Relaxed structures: F-43m InP(110) on Pm-3m Ca3PN(110)

4 cells of InP(110) on 3 of Ca3PN(110), with [1-10] along [1-11]; the film is strained by −2.3% and −2.3% in the plane and +1.9% along its normal. The learned potential PET-MAD placed the film on the substrate, for up to three pairs of terminations. DFT then relaxed up to 6 Å on each side of the interface, with the rest of the substrate held and the rest of the film rigid, and the same atoms of each slab alone.

The interface (63 Ca, 44 In, 21 N and 65 P atoms), relaxed in r2SCAN+rVV10:
193
Lattice="4.6974 6.6432 0 -9.3948 6.6432 0 0 0 60.48" pbc="T T F"
Ca -7.052 5.434 7.47
Ca -2.354 5.434 7.47
Ca 2.343 5.434 7.47
Ca -0.003 3.083 8.505
N -2.353 3.471 8.53
N 2.345 3.471 8.53
Ca -4.7 9.726 8.505
Ca -0.003 9.726 8.505
N -2.353 10.114 8.53
P -4.705 6.525 8.816
P -0.007 6.525 8.816
P -4.705 13.168 8.816
Ca -7.046 8.063 9.993
Ca -2.349 8.063 9.993
Ca 2.348 8.064 9.993
Ca -2.349 4.696 10.497
Ca 2.348 4.696 10.497
Ca -2.349 11.339 10.497
Ca 0 0.044 11.897
N -7.048 6.624 11.886
N -2.351 6.624 11.886
N 2.346 6.624 11.886
Ca -4.698 6.687 11.897
Ca 0 6.687 11.897
P -0.007 3.273 11.959
P -4.704 9.916 11.959
P -0.007 9.916 11.959
Ca -2.349 1.661 13.541
Ca -7.046 4.982 13.541
Ca -2.349 4.982 13.541
Ca 2.349 4.982 13.541
Ca -7.046 8.304 13.541
Ca -2.349 8.304 13.541
P 0 0 15.201
Ca -4.697 3.322 15.201
N -2.349 3.322 15.201
Ca 0 3.322 15.201
N 2.349 3.322 15.201
P -4.697 6.643 15.201
P 0 6.643 15.201
Ca -4.697 9.965 15.201
N -2.349 9.965 15.201
Ca -2.349 1.661 16.862
Ca -7.046 4.982 16.862
Ca -2.349 4.982 16.862
Ca 2.349 4.982 16.862
Ca -7.046 8.304 16.862
Ca -2.349 8.304 16.862
Ca 0 0 18.523
P -4.697 3.322 18.523
P 0 3.322 18.523
N -7.046 6.643 18.523
Ca -4.697 6.643 18.523
N -2.349 6.643 18.523
Ca 0 6.643 18.523
N 2.349 6.643 18.523
P -4.697 9.965 18.523
Ca -2.349 1.661 20.184
Ca -7.046 4.982 20.184
Ca -2.349 4.982 20.184
Ca 2.349 4.982 20.184
Ca -7.046 8.304 20.184
Ca -2.349 8.304 20.184
P 0 0 21.844
Ca -4.697 3.322 21.844
N -2.349 3.322 21.844
Ca 0 3.322 21.844
N 2.349 3.322 21.844
P -4.697 6.643 21.844
P 0 6.643 21.844
Ca -4.697 9.965 21.844
N -2.349 9.965 21.844
Ca -2.349 1.661 23.505
Ca -7.046 4.982 23.505
Ca -2.349 4.982 23.505
Ca 2.349 4.982 23.505
Ca -7.046 8.304 23.505
Ca -2.349 8.304 23.505
P -4.627 9.868 24.911
Ca 0.002 0.255 25.108
P -0.017 3.353 25.133
N -7.062 6.646 25.106
Ca -4.703 6.709 25.134
P -0.023 9.882 25.097
Ca 0.02 6.47 25.227
N 2.345 6.634 25.248
N -2.33 6.56 25.261
Ca -2.419 11.387 26.544
Ca 2.922 4.731 26.622
Ca -2.648 4.769 26.796
Ca -2.25 8.228 26.945
Ca -7.043 8.145 26.958
Ca 2.279 8.086 27.164
P -0.025 0.121 28.057
P -4.82 6.403 28.061
N -6.821 10.046 28.435
N -2.546 10.097 28.466
Ca 0.246 3.287 28.67
P -0.047 6.925 28.748
Ca -4.672 9.184 28.921
N -2.428 3.735 29.086
Ca -0.251 9.936 29.102
Ca -7.332 5.538 29.439
Ca 2.764 5.237 29.795
Ca -2.593 5.974 29.833
In -1.87 3.205 31.133
In 0.447 6.86 31.406
P 0.473 4.299 31.488
P 2.928 7.433 31.592
P -3.958 7.841 31.645
P -6.17 4.469 31.742
In -3.83 10.301 32.098
In -6.112 6.895 32.376
P -2.822 4.338 33.547
In 1.528 3.663 33.675
P -0.563 7.717 33.675
In -2.912 6.866 33.818
In 3.879 6.947 33.827
P -7.801 7.783 33.922
In -0.488 10.223 33.921
P -5.421 11.062 33.869
In -1.851 3.669 35.84
P 0.551 4.429 35.905
In 0.49 6.94 35.88
P -4.149 7.683 35.894
In -4.211 10.204 35.936
P -1.819 11.032 35.92
In -6.548 6.91 35.963
P 2.857 7.79 35.967
In 1.67 3.605 38.037
P -2.991 4.411 38.036
In -3.028 6.927 38.037
In 4.018 6.927 38.037
P -7.689 7.733 38.036
P -0.642 7.733 38.036
In -0.679 10.248 38.037
P -5.34 11.054 38.036
In -1.853 3.605 40.156
P 0.532 4.411 40.156
In -6.551 6.927 40.156
In 0.495 6.927 40.156
P -4.165 7.733 40.156
P 2.881 7.733 40.156
In -4.202 10.248 40.156
P -1.817 11.054 40.156
In 1.67 3.605 42.276
P -2.991 4.411 42.276
In -3.028 6.927 42.276
In 4.018 6.927 42.276
P -7.689 7.733 42.276
P -0.642 7.733 42.276
In -0.679 10.248 42.276
P -5.34 11.054 42.276
In -1.853 3.605 44.396
P 0.532 4.411 44.396
In -6.551 6.927 44.396
In 0.495 6.927 44.396
P -4.165 7.733 44.396
P 2.881 7.733 44.396
In -4.202 10.248 44.396
P -1.817 11.054 44.396
In 1.67 3.605 46.516
P -2.991 4.411 46.516
In -3.028 6.927 46.516
In 4.018 6.927 46.516
P -7.689 7.733 46.516
P -0.642 7.733 46.516
In -0.679 10.248 46.516
P -5.34 11.054 46.516
In -1.833 3.593 48.599
In -6.53 6.915 48.599
In 0.516 6.915 48.599
In -4.182 10.236 48.599
P 0.558 4.394 48.659
P -4.14 7.715 48.659
P 2.907 7.715 48.659
P -1.791 11.037 48.659
P -2.984 4.41 50.719
P -7.681 7.732 50.719
P -0.635 7.732 50.719
P -5.332 11.053 50.719
In 1.678 3.604 50.835
In -3.019 6.926 50.835
In 4.027 6.926 50.835
In -0.67 10.247 50.835
In -1.508 3.365 52.44
In -6.205 6.686 52.44
In 0.841 6.686 52.44
In -3.857 10.008 52.44
P 0.697 4.298 53.113
P -4 7.62 53.113
P 3.046 7.62 53.113
P -1.652 10.942 53.113

The strained slab of F-43m InP(110) alone (44 In and 44 P atoms), relaxed in r2SCAN+rVV10:
88
Lattice="4.6974 6.6432 0 -9.3948 6.6432 0 0 0 35.84" pbc="T T F"
P 0.734 4.257 7.069
P -3.964 7.579 7.069
P 3.083 7.579 7.069
P -1.615 10.901 7.069
In -1.475 3.328 7.747
In -6.172 6.649 7.747
In 0.874 6.649 7.747
In -3.823 9.971 7.747
In 1.701 3.574 9.345
In -2.996 6.895 9.344
In 4.05 6.895 9.344
In -0.647 10.217 9.344
P -2.955 4.375 9.475
P -7.652 7.697 9.475
P -0.606 7.697 9.475
P -5.304 11.018 9.475
P 0.593 4.358 11.531
P -4.105 7.68 11.531
P 2.942 7.68 11.531
P -1.756 11.001 11.531
In -1.799 3.558 11.592
In -6.496 6.879 11.592
In 0.55 6.88 11.592
In -4.147 10.201 11.592
In 1.704 3.571 13.68
P -2.957 4.377 13.68
In -2.994 6.892 13.68
In 4.052 6.892 13.68
P -7.655 7.698 13.68
P -0.609 7.698 13.68
In -0.645 10.214 13.68
P -5.306 11.02 13.68
In -1.819 3.571 15.8
P 0.566 4.377 15.8
In -6.517 6.892 15.8
In 0.529 6.892 15.8
P -4.132 7.698 15.8
P 2.914 7.698 15.8
In -4.168 10.214 15.8
P -1.783 11.02 15.8
In 1.704 3.571 17.92
P -2.957 4.377 17.92
In -2.994 6.892 17.92
In 4.052 6.892 17.92
P -7.655 7.698 17.92
P -0.609 7.698 17.92
In -0.645 10.214 17.92
P -5.306 11.02 17.92
In -1.819 3.571 20.04
P 0.566 4.377 20.04
In -6.517 6.892 20.04
In 0.529 6.892 20.04
P -4.132 7.698 20.04
P 2.914 7.698 20.04
In -4.168 10.214 20.04
P -1.783 11.02 20.04
In 1.704 3.571 22.16
P -2.957 4.377 22.16
In -2.994 6.892 22.16
In 4.052 6.892 22.16
P -7.655 7.698 22.16
P -0.609 7.698 22.16
In -0.645 10.214 22.16
P -5.306 11.02 22.16
In -1.799 3.559 24.243
In -6.496 6.88 24.243
In 0.55 6.88 24.243
In -4.148 10.202 24.243
P 0.592 4.359 24.303
P -4.106 7.681 24.303
P 2.94 7.681 24.303
P -1.757 11.002 24.303
P -2.95 4.376 26.363
P -7.647 7.697 26.363
P -0.601 7.697 26.363
P -5.299 11.019 26.363
In 1.712 3.57 26.479
In -2.985 6.891 26.479
In 4.061 6.891 26.479
In -0.636 10.213 26.479
In -1.474 3.33 28.084
In -6.171 6.652 28.084
In 0.875 6.652 28.084
In -3.823 9.974 28.084
P 0.731 4.264 28.756
P -3.966 7.586 28.756
P 3.08 7.586 28.756
P -1.618 10.907 28.756
